Relaxed structures: F-43m BAs(111)A on P42/mnm TiO2(110)

8 cells of BAs(111)A on 4 of TiO2(110), with [10-1] along [1-10]; the film is strained by +1.0% and −4.0% in the plane and +0.4% along its normal. The learned potential PET-MAD placed the film on the substrate, for up to three pairs of terminations. DFT then relaxed up to 6 Å on each side of the interface, with the rest of the substrate held and the rest of the film rigid, and the same atoms of each slab alone.

The interface (64 As, 64 B, 96 O and 48 Ti atoms), relaxed in r2SCAN+rVV10:
272
Lattice="0 6.4877 0 -11.8296 0 0 0 0 56" pbc="T T F"
O -11.819 6.484 7.394
O -8.862 6.484 7.394
O -5.905 6.484 7.394
O -2.947 6.484 7.394
Ti -10.333 0.003 8.455
Ti -7.375 0.003 8.455
Ti -4.418 0.003 8.455
Ti -1.461 0.003 8.455
O -10.346 2.026 8.521
O -7.389 2.026 8.521
O -4.431 2.026 8.521
O -1.474 2.026 8.521
O -10.345 4.46 8.527
O -7.387 4.46 8.527
O -4.43 4.46 8.527
O -1.473 4.46 8.527
Ti -11.826 3.245 8.849
Ti -8.869 3.245 8.849
Ti -5.911 3.245 8.849
Ti -2.954 3.245 8.849
O -8.872 0.003 9.932
O -5.915 0.003 9.932
O -2.957 0.003 9.932
O 0 0.003 9.932
O -8.872 3.242 10.646
O -5.915 3.242 10.646
O -2.957 3.242 10.646
O 0 3.242 10.646
Ti -11.818 6.487 11.784
Ti -8.861 6.487 11.784
Ti -5.903 6.487 11.784
Ti -2.946 6.487 11.784
O -10.351 1.298 11.893
O -7.394 1.298 11.893
O -4.436 1.298 11.893
O -1.479 1.298 11.893
O -10.352 5.187 11.893
O -7.394 5.187 11.893
O -4.437 5.187 11.893
O -1.48 5.187 11.893
Ti -10.351 3.243 12.005
Ti -7.394 3.243 12.005
Ti -4.437 3.243 12.005
Ti -1.479 3.243 12.005
O -8.872 3.244 13.18
O -5.915 3.244 13.18
O -2.957 3.244 13.18
O 0 3.244 13.18
O -8.872 0 13.884
O -5.915 0 13.884
O -2.957 0 13.884
O 0 0 13.884
Ti -10.351 0 15.154
Ti -7.394 0 15.154
Ti -4.436 0 15.154
Ti -1.479 0 15.154
O -10.351 1.974 15.154
O -7.394 1.974 15.154
O -4.436 1.974 15.154
O -1.479 1.974 15.154
Ti -8.872 3.244 15.154
Ti -5.915 3.244 15.154
Ti -2.957 3.244 15.154
Ti 0 3.244 15.154
O -10.351 4.514 15.154
O -7.394 4.514 15.154
O -4.436 4.514 15.154
O -1.479 4.514 15.154
O -8.872 0 16.424
O -5.915 0 16.424
O -2.957 0 16.424
O 0 0 16.424
O -8.872 3.244 17.128
O -5.915 3.244 17.128
O -2.957 3.244 17.128
O 0 3.244 17.128
Ti -8.872 0 18.398
Ti -5.915 0 18.398
Ti -2.957 0 18.398
Ti 0 0 18.398
O -10.351 1.27 18.398
O -7.394 1.27 18.398
O -4.436 1.27 18.398
O -1.479 1.27 18.398
Ti -10.351 3.244 18.398
Ti -7.394 3.244 18.398
Ti -4.436 3.244 18.398
Ti -1.479 3.244 18.398
O -10.351 5.218 18.398
O -7.394 5.218 18.398
O -4.436 5.218 18.398
O -1.479 5.218 18.398
O -8.872 3.244 19.668
O -5.915 3.244 19.668
O -2.957 3.244 19.668
O 0 3.244 19.668
O -8.872 0 20.372
O -5.915 0 20.372
O -2.957 0 20.372
O 0 0 20.372
Ti -4.471 6.484 21.527
Ti -1.444 6.483 21.525
O -7.385 1.964 21.649
Ti -11.825 3.237 21.599
Ti -8.862 3.238 21.625
Ti -5.915 3.239 21.62
Ti -2.954 3.238 21.636
O -10.36 1.966 21.669
O -4.423 1.957 21.666
O -1.476 1.958 21.658
O -10.359 4.51 21.68
O -7.386 4.513 21.661
O -4.424 4.521 21.674
O -1.476 4.519 21.666
Ti -10.272 6.483 21.676
Ti -7.474 6.485 21.673
O -8.871 6.485 22.902
O -5.912 6.484 22.946
O -2.952 6.482 22.931
O -0.015 6.482 22.94
O -5.913 3.215 23.635
O -8.841 3.21 23.661
O -2.908 3.219 23.697
O -0.011 3.215 23.693
Ti -11.823 6.466 24.732
Ti -5.937 6.454 24.739
Ti -2.958 6.457 24.705
Ti -10.291 3.222 24.811
Ti -4.488 3.212 24.946
Ti -1.485 3.218 24.907
O -10.374 1.227 25.044
Ti -7.303 3.218 24.982
O -10.373 5.21 25.02
O -4.43 5.216 25.02
O -7.375 1.207 25.13
O -4.43 1.196 25.06
O -1.473 1.216 25.064
O -7.376 5.215 25.101
O -1.475 5.215 25.056
Ti -8.901 6.46 25.328
O -5.881 3.194 26.125
O -11.741 3.233 26.236
O -8.876 3.228 26.243
O -2.968 3.189 26.283
B -11.492 3.217 27.591
B -9.189 6.446 27.604
B -8.844 3.249 27.679
B -3.105 3.158 27.697
B -6.177 1.498 28.239
B -3.125 6.385 28.291
As -1.173 0.235 28.409
As -10.016 1.68 28.374
As -10.109 4.738 28.373
As -4.193 4.747 28.427
As -7.245 6.303 28.374
As -4.208 1.538 28.492
As -7.014 3.282 28.532
As -1.331 2.751 28.62
B -10.096 1.566 30.468
B -10.12 4.774 30.47
B -4.181 4.78 30.523
B -7.155 6.404 30.497
B -1.235 6.415 30.522
B -4.191 1.554 30.594
B -1.244 3.117 30.6
B -7.144 3.179 30.569
As -8.161 1.537 31.218
As -11.109 3.16 31.228
As -8.18 4.792 31.23
As -2.235 4.78 31.215
As -11.103 6.413 31.193
As -5.205 6.398 31.221
As -2.251 1.514 31.296
As -5.199 3.178 31.258
B -8.163 1.539 33.3
B -2.248 1.539 33.3
B -11.12 3.161 33.3
B -5.205 3.161 33.3
B -8.163 4.783 33.3
B -2.248 4.783 33.3
B -11.12 6.405 33.3
B -5.205 6.405 33.3
As -6.21 1.54 34.004
As -0.295 1.54 34.004
As -9.168 3.161 34.004
As -3.253 3.161 34.004
As -6.21 4.783 34.004
As -0.295 4.783 34.004
As -9.168 6.405 34.004
As -3.253 6.405 34.004
B -6.191 1.539 36.072
B -0.276 1.539 36.072
B -9.149 3.161 36.072
B -3.234 3.161 36.072
B -6.191 4.783 36.072
B -0.276 4.783 36.072
B -9.149 6.405 36.072
B -3.234 6.405 36.072
As -10.153 1.54 36.776
As -4.239 1.54 36.776
As -7.196 3.161 36.776
As -1.281 3.161 36.776
As -10.153 4.783 36.776
As -4.239 4.783 36.776
As -7.196 6.405 36.776
As -1.281 6.405 36.776
B -10.134 1.539 38.844
B -4.22 1.539 38.844
B -7.177 3.161 38.844
B -1.262 3.161 38.844
B -10.134 4.783 38.844
B -4.22 4.783 38.844
B -7.177 6.405 38.844
B -1.262 6.405 38.844
As -8.182 1.54 39.548
As -2.267 1.54 39.548
As -11.139 3.161 39.548
As -5.224 3.161 39.548
As -8.182 4.783 39.548
As -2.267 4.783 39.548
As -11.139 6.405 39.548
As -5.224 6.405 39.548
B -8.163 1.539 41.616
B -2.248 1.539 41.616
B -11.12 3.161 41.616
B -5.205 3.161 41.616
B -8.163 4.783 41.616
B -2.248 4.783 41.616
B -11.12 6.405 41.616
B -5.205 6.405 41.616
As -6.21 1.54 42.32
As -0.295 1.54 42.32
As -9.168 3.161 42.32
As -3.253 3.161 42.32
As -6.21 4.783 42.32
As -0.295 4.783 42.32
As -9.168 6.405 42.32
As -3.253 6.405 42.32
B -6.247 1.536 44.374
B -0.3 1.54 44.423
B -9.162 3.134 44.375
B -3.245 3.178 44.376
B -6.215 4.784 44.423
B -0.332 4.78 44.374
B -9.16 6.422 44.376
B -3.247 6.378 44.375
As -4.274 1.535 44.934
As -10.189 4.779 44.934
As -10.171 1.535 45.134
As -7.233 3.156 45.134
As -1.317 3.17 45.138
As -4.256 4.779 45.134
As -7.232 6.413 45.138
As -1.319 6.4 45.134
B -4.291 1.541 46.873
B -10.206 4.785 46.873
B -10.09 1.541 47.264
B -7.286 3.085 47.261
B -1.373 3.232 47.262
B -4.175 4.785 47.264
B -1.372 6.329 47.261
B -7.287 6.476 47.262
As -2.382 1.537 47.869
As -5.269 3.149 47.87
As -11.182 3.177 47.876
As -8.296 4.78 47.869
As -11.184 6.393 47.87
As -5.268 6.421 47.876
As -8.235 1.539 48.176
As -2.32 4.782 48.176
B -4.29 1.544 48.632
B -10.205 4.788 48.632

The strained slab of F-43m BAs(111)A alone (64 As and 64 B atoms), relaxed in r2SCAN+rVV10:
128
Lattice="0 6.4877 0 -11.8296 0 0 0 0 33.6" pbc="T T F"
B -6.217 1.467 6.644
B -0.302 4.711 6.644
As -10.271 1.468 6.657
B -9.07 3.008 6.66
B -3.155 3.172 6.66
As -4.356 4.711 6.657
B -3.155 6.251 6.66
B -9.07 6.415 6.66
As -1.193 2.955 6.77
As -7.109 3.222 6.771
As -7.108 6.199 6.77
As -1.194 6.466 6.77
As -4.191 1.468 6.903
As -10.106 4.712 6.903
B -10.066 1.467 8.869
B -7.105 3.108 8.907
B -1.19 3.07 8.906
B -4.151 4.711 8.868
B -7.105 6.313 8.907
B -1.19 6.351 8.907
B -4.163 1.467 9.009
B -10.078 4.711 9.009
As -8.11 1.467 9.582
As -2.204 1.467 9.624
As -11.081 3.068 9.614
As -5.166 3.11 9.614
As -8.119 4.711 9.624
As -2.195 4.711 9.582
As -5.166 6.312 9.614
As -11.081 6.353 9.614
B -8.131 1.467 11.677
B -2.216 1.467 11.677
B -11.088 3.089 11.677
B -5.173 3.089 11.677
B -8.131 4.711 11.677
B -2.216 4.711 11.677
B -11.088 6.332 11.677
B -5.173 6.332 11.677
As -6.178 1.467 12.381
As -0.263 1.467 12.381
As -9.136 3.089 12.381
As -3.221 3.089 12.381
As -6.178 4.711 12.381
As -0.263 4.711 12.381
As -9.136 6.333 12.381
As -3.221 6.333 12.381
B -6.159 1.467 14.45
B -0.244 1.467 14.45
B -9.117 3.089 14.45
B -3.202 3.089 14.45
B -6.159 4.711 14.45
B -0.244 4.711 14.45
B -9.117 6.332 14.45
B -3.202 6.332 14.45
As -10.121 1.467 15.154
As -4.207 1.467 15.154
As -7.164 3.089 15.154
As -1.249 3.089 15.154
As -10.121 4.711 15.154
As -4.207 4.711 15.154
As -7.164 6.333 15.154
As -1.249 6.333 15.154
B -10.102 1.467 17.222
B -4.188 1.467 17.222
B -7.145 3.089 17.222
B -1.23 3.089 17.222
B -10.102 4.711 17.222
B -4.188 4.711 17.222
B -7.145 6.332 17.222
B -1.23 6.332 17.222
As -8.15 1.467 17.926
As -2.235 1.467 17.926
As -11.107 3.089 17.926
As -5.192 3.089 17.926
As -8.15 4.711 17.926
As -2.235 4.711 17.926
As -11.107 6.333 17.926
As -5.192 6.333 17.926
B -8.131 1.467 19.994
B -2.216 1.467 19.994
B -11.088 3.089 19.994
B -5.173 3.089 19.994
B -8.131 4.711 19.994
B -2.216 4.711 19.994
B -11.088 6.332 19.994
B -5.173 6.332 19.994
As -6.178 1.467 20.698
As -0.263 1.467 20.698
As -9.136 3.089 20.698
As -3.221 3.089 20.698
As -6.178 4.711 20.698
As -0.263 4.711 20.698
As -9.136 6.333 20.698
As -3.221 6.333 20.698
B -6.215 1.464 22.752
B -0.268 1.468 22.8
B -9.129 3.062 22.752
B -3.213 3.106 22.753
B -6.183 4.712 22.8
B -0.3 4.708 22.752
B -9.127 6.35 22.753
B -3.214 6.305 22.752
As -4.242 1.462 23.312
As -10.156 4.706 23.312
As -10.139 1.463 23.511
As -7.201 3.084 23.512
As -1.285 3.097 23.516
As -4.224 4.707 23.511
As -7.2 6.341 23.516
As -1.286 6.328 23.512
B -4.259 1.469 25.251
B -10.173 4.712 25.251
B -10.058 1.469 25.642
B -7.254 3.013 25.639
B -1.34 3.16 25.64
B -4.143 4.713 25.642
B -1.339 6.257 25.639
B -7.255 6.404 25.64
As -2.349 1.464 26.247
As -5.237 3.077 26.248
As -8.264 4.708 26.247
As -11.152 6.321 26.248
As -11.15 3.105 26.254
As -5.236 6.349 26.254
As -8.203 1.467 26.554
As -2.288 4.71 26.554
B -4.258 1.472 27.01
B -10.173 4.716 27.01

The interface (64 As, 64 B, 96 O and 48 Ti atoms), relaxed in r2SCAN+rVV10:
272
Lattice="0 6.4877 0 -11.8296 0 0 0 0 56" pbc="T T F"
O -11.819 6.484 7.05
O -8.862 6.484 7.05
O -5.905 6.484 7.05
O -2.947 6.484 7.05
Ti -10.333 0.003 8.112
Ti -7.375 0.003 8.112
Ti -4.418 0.003 8.112
Ti -1.461 0.003 8.112
O -10.346 2.026 8.178
O -7.389 2.026 8.178
O -4.431 2.026 8.178
O -1.474 2.026 8.178
O -10.345 4.46 8.184
O -7.387 4.46 8.184
O -4.43 4.46 8.184
O -1.473 4.46 8.184
Ti -11.826 3.245 8.506
Ti -8.869 3.245 8.506
Ti -5.911 3.245 8.506
Ti -2.954 3.245 8.506
O -8.872 0.003 9.589
O -5.915 0.003 9.589
O -2.957 0.003 9.589
O 0 0.003 9.589
O -8.872 3.242 10.303
O -5.915 3.242 10.303
O -2.957 3.242 10.303
O 0 3.242 10.303
Ti -11.818 6.487 11.441
Ti -8.861 6.487 11.441
Ti -5.903 6.487 11.441
Ti -2.946 6.487 11.441
O -10.351 1.298 11.55
O -7.394 1.298 11.55
O -4.436 1.298 11.55
O -1.479 1.298 11.55
O -10.352 5.187 11.55
O -7.394 5.187 11.55
O -4.437 5.187 11.55
O -1.48 5.187 11.55
Ti -10.351 3.243 11.661
Ti -7.394 3.243 11.661
Ti -4.437 3.243 11.661
Ti -1.479 3.243 11.661
O -8.872 3.244 12.837
O -5.915 3.244 12.837
O -2.957 3.244 12.837
O 0 3.244 12.837
O -8.872 0 13.541
O -5.915 0 13.541
O -2.957 0 13.541
O 0 0 13.541
Ti -10.351 0 14.811
Ti -7.394 0 14.811
Ti -4.436 0 14.811
Ti -1.479 0 14.811
O -10.351 1.974 14.811
O -7.394 1.974 14.811
O -4.436 1.974 14.811
O -1.479 1.974 14.811
Ti -8.872 3.244 14.811
Ti -5.915 3.244 14.811
Ti -2.957 3.244 14.811
Ti 0 3.244 14.811
O -10.351 4.514 14.811
O -7.394 4.514 14.811
O -4.436 4.514 14.811
O -1.479 4.514 14.811
O -8.872 0 16.081
O -5.915 0 16.081
O -2.957 0 16.081
O 0 0 16.081
O -8.872 3.244 16.785
O -5.915 3.244 16.785
O -2.957 3.244 16.785
O 0 3.244 16.785
Ti -8.872 0 18.055
Ti -5.915 0 18.055
Ti -2.957 0 18.055
Ti 0 0 18.055
O -10.351 1.27 18.055
O -7.394 1.27 18.055
O -4.436 1.27 18.055
O -1.479 1.27 18.055
Ti -10.351 3.244 18.055
Ti -7.394 3.244 18.055
Ti -4.436 3.244 18.055
Ti -1.479 3.244 18.055
O -10.351 5.218 18.055
O -7.394 5.218 18.055
O -4.436 5.218 18.055
O -1.479 5.218 18.055
O -8.872 3.244 19.325
O -5.915 3.244 19.325
O -2.957 3.244 19.325
O 0 3.244 19.325
O -8.872 0 20.029
O -5.915 0 20.029
O -2.957 0 20.029
O 0 0 20.029
Ti -10.341 0.017 21.226
Ti -7.406 0.012 21.235
Ti -4.421 0.01 21.232
Ti -1.496 0.015 21.236
O -10.352 1.957 21.33
O -7.387 1.956 21.332
O -4.451 1.957 21.328
O -1.466 1.956 21.327
Ti -5.914 3.263 21.321
Ti 0 3.269 21.336
O -10.347 4.53 21.281
O -7.393 4.531 21.283
O -4.436 4.526 21.291
O -1.482 4.527 21.294
Ti -8.873 3.262 21.404
Ti -2.957 3.252 21.404
O -2.956 0.002 22.567
O -11.824 6.431 22.554
O -5.906 6.429 22.562
O -8.871 6.471 22.587
O -11.813 3.318 23.28
O -8.871 3.333 23.298
O -5.934 3.324 23.288
O -2.965 3.28 23.286
Ti -11.828 0.02 24.343
Ti -5.908 0.012 24.353
Ti -2.956 0.01 24.46
O -7.32 1.263 24.517
Ti -8.864 6.457 24.457
O -10.4 1.248 24.555
O -4.472 1.257 24.605
O -1.416 1.268 24.558
Ti -10.433 3.259 24.638
Ti -7.306 3.251 24.614
Ti -4.426 3.263 24.729
Ti -1.486 3.272 24.716
O -4.423 5.284 24.74
O -1.472 5.281 24.713
O -10.331 5.267 24.788
O -7.395 5.268 24.769
O -5.926 3.229 25.818
O -2.958 3.24 25.823
O 0 3.231 25.819
O -8.924 2.946 25.892
As -8.842 1.317 26.878
As -2.757 0.499 27.099
B -4.428 0.536 28.547
B -10.387 0.711 28.453
B -1.852 1.972 28.528
B -7.745 2.054 28.512
B -1.862 5.594 28.513
B -7.644 5.461 28.698
B -4.698 3.773 28.795
B -10.652 3.858 28.79
As -11.614 5.565 28.94
As -5.69 2.095 29.027
As -2.715 3.78 29.048
As -11.64 2.169 29.104
As -8.644 3.79 29.134
As -5.655 5.454 29.077
As -8.617 0.513 29.466
As -2.723 0.539 29.66
B -5.688 2.154 31.226
B -2.723 3.786 31.228
B -11.593 5.44 31.213
B -11.611 2.176 31.258
B -8.652 3.789 31.278
B -5.674 5.408 31.27
B -8.638 0.543 31.458
B -2.717 0.546 31.589
As -6.691 3.781 31.949
As -0.776 3.809 31.938
As -6.668 0.541 32.006
As -0.739 0.554 32.035
As -9.667 2.184 32.011
As -3.753 2.2 32.024
As -9.665 5.396 32.003
As -3.74 5.375 32.033
B -6.7 0.547 34.075
B -0.785 0.547 34.075
B -9.657 2.169 34.075
B -3.742 2.169 34.075
B -6.7 3.791 34.075
B -0.785 3.791 34.075
B -9.657 5.413 34.075
B -3.742 5.413 34.075
As -10.662 0.548 34.779
As -4.747 0.548 34.779
As -7.704 2.17 34.779
As -1.79 2.17 34.779
As -10.662 3.792 34.779
As -4.747 3.792 34.779
As -7.704 5.414 34.779
As -1.79 5.414 34.779
B -10.643 0.547 36.848
B -4.728 0.547 36.848
B -7.685 2.169 36.848
B -1.771 2.169 36.848
B -10.643 3.791 36.848
B -4.728 3.791 36.848
B -7.685 5.413 36.848
B -1.771 5.413 36.848
As -8.69 0.548 37.552
As -2.775 0.548 37.552
As -11.648 2.17 37.552
As -5.733 2.17 37.552
As -8.69 3.792 37.552
As -2.775 3.792 37.552
As -11.648 5.414 37.552
As -5.733 5.414 37.552
B -8.671 0.547 39.62
B -2.756 0.547 39.62
B -11.629 2.169 39.62
B -5.714 2.169 39.62
B -8.671 3.791 39.62
B -2.756 3.791 39.62
B -11.629 5.413 39.62
B -5.714 5.413 39.62
As -6.719 0.548 40.324
As -0.804 0.548 40.324
As -9.676 2.17 40.324
As -3.761 2.17 40.324
As -6.719 3.792 40.324
As -0.804 3.792 40.324
As -9.676 5.414 40.324
As -3.761 5.414 40.324
B -6.7 0.547 42.392
B -0.785 0.547 42.392
B -9.657 2.169 42.392
B -3.742 2.169 42.392
B -6.7 3.791 42.392
B -0.785 3.791 42.392
B -9.657 5.413 42.392
B -3.742 5.413 42.392
As -10.662 0.548 43.096
As -4.747 0.548 43.096
As -7.704 2.17 43.096
As -1.79 2.17 43.096
As -10.662 3.792 43.096
As -4.747 3.792 43.096
As -7.704 5.414 43.096
As -1.79 5.414 43.096
B -7.728 2.167 45.052
B -1.813 5.411 45.052
B -10.68 0.543 45.21
B -4.763 0.547 45.21
B -1.785 2.168 45.202
B -10.678 3.791 45.21
B -4.765 3.787 45.21
B -7.7 5.412 45.202
As -2.788 0.524 45.877
As -8.706 0.573 45.877
As -11.675 2.17 45.914
As -5.828 2.169 45.879
As -8.702 3.767 45.877
As -2.791 3.817 45.877
As -11.743 5.413 45.879
As -5.76 5.413 45.914
B -6.696 2.171 47.749
B -0.781 5.415 47.749
B -8.282 1.25 47.771
B -8.282 3.086 47.772
B -2.367 4.494 47.771
B -2.367 6.33 47.772
B -11.643 2.167 47.957
B -5.728 5.411 47.957
As -9.738 2.173 48.945
As -3.823 5.417 48.945
As -6.74 0.503 48.974
As -0.826 0.595 48.978
As -0.825 3.747 48.974
As -6.74 3.839 48.978

The strained slab of F-43m BAs(111)A alone (64 As and 64 B atoms), relaxed in r2SCAN+rVV10:
128
Lattice="0 6.4877 0 -11.8296 0 0 0 0 35.84" pbc="T T F"
As -8.57 0.559 6.918
As -2.655 0.559 6.919
B -10.285 0.559 8.443
B -4.37 0.559 8.443
B -7.721 1.985 8.433
B -1.806 1.985 8.433
B -7.721 5.621 8.433
B -1.806 5.621 8.433
B -10.606 3.803 8.749
B -4.691 3.803 8.75
As -11.571 2.097 8.96
As -5.656 2.097 8.961
As -8.592 3.803 8.98
As -2.678 3.803 8.98
As -11.571 5.508 8.96
As -5.656 5.508 8.96
As -8.598 0.559 9.551
As -2.683 0.559 9.551
B -11.559 2.171 11.171
B -5.644 2.171 11.171
B -8.603 3.803 11.163
B -2.688 3.803 11.163
B -11.559 5.434 11.171
B -5.644 5.434 11.171
B -8.594 0.559 11.497
B -2.679 0.559 11.497
As -6.651 3.802 11.866
As -0.736 3.802 11.866
As -6.621 0.559 11.961
As -0.706 0.559 11.961
As -9.623 2.209 11.951
As -3.709 2.209 11.951
As -9.624 5.396 11.951
As -3.709 5.396 11.951
B -6.66 0.558 14.008
B -0.745 0.558 14.008
B -9.617 2.18 14.008
B -3.703 2.18 14.008
B -6.66 3.802 14.008
B -0.745 3.802 14.008
B -9.617 5.424 14.008
B -3.703 5.424 14.008
As -10.622 0.559 14.711
As -4.707 0.559 14.711
As -7.665 2.181 14.711
As -1.75 2.181 14.711
As -10.622 3.803 14.711
As -4.707 3.803 14.711
As -7.665 5.425 14.711
As -1.75 5.425 14.711
B -10.603 0.558 16.78
B -4.688 0.558 16.78
B -7.646 2.18 16.78
B -1.731 2.18 16.78
B -10.603 3.802 16.78
B -4.688 3.802 16.78
B -7.646 5.424 16.78
B -1.731 5.424 16.78
As -8.651 0.559 17.484
As -2.736 0.559 17.484
As -11.608 2.181 17.484
As -5.693 2.181 17.484
As -8.651 3.803 17.484
As -2.736 3.803 17.484
As -11.608 5.425 17.484
As -5.693 5.425 17.484
B -8.632 0.558 19.552
B -2.717 0.558 19.552
B -11.589 2.18 19.552
B -5.674 2.18 19.552
B -8.632 3.802 19.552
B -2.717 3.802 19.552
B -11.589 5.424 19.552
B -5.674 5.424 19.552
As -6.679 0.559 20.256
As -0.764 0.559 20.256
As -9.636 2.181 20.256
As -3.722 2.181 20.256
As -6.679 3.803 20.256
As -0.764 3.803 20.256
As -9.636 5.425 20.256
As -3.722 5.425 20.256
B -6.66 0.558 22.324
B -0.745 0.558 22.324
B -9.617 2.18 22.324
B -3.703 2.18 22.324
B -6.66 3.802 22.324
B -0.745 3.802 22.324
B -9.617 5.424 22.324
B -3.703 5.424 22.324
As -10.622 0.559 23.028
As -4.707 0.559 23.028
As -7.665 2.181 23.028
As -1.75 2.181 23.028
As -10.622 3.803 23.028
As -4.707 3.803 23.028
As -7.665 5.425 23.028
As -1.75 5.425 23.028
B -7.688 2.178 24.984
B -1.773 5.422 24.984
B -10.641 0.554 25.142
B -4.723 0.558 25.142
B -1.746 2.179 25.134
B -10.638 3.801 25.142
B -4.726 3.798 25.142
B -7.661 5.423 25.134
As -2.748 0.534 25.809
As -8.666 0.584 25.809
As -11.635 2.18 25.847
As -5.789 2.18 25.811
As -8.663 3.778 25.809
As -2.751 3.828 25.809
As -11.703 5.424 25.811
As -5.72 5.424 25.847
B -8.242 1.261 27.703
B -6.656 2.182 27.681
B -8.242 3.097 27.704
B -2.328 4.505 27.703
B -0.741 5.425 27.681
B -2.328 6.34 27.704
B -11.603 2.178 27.889
B -5.688 5.422 27.889
As -6.7 0.513 28.907
As -0.786 0.606 28.91
As -9.698 2.184 28.877
As -6.701 3.849 28.91
As -0.786 3.757 28.907
As -3.783 5.428 28.877
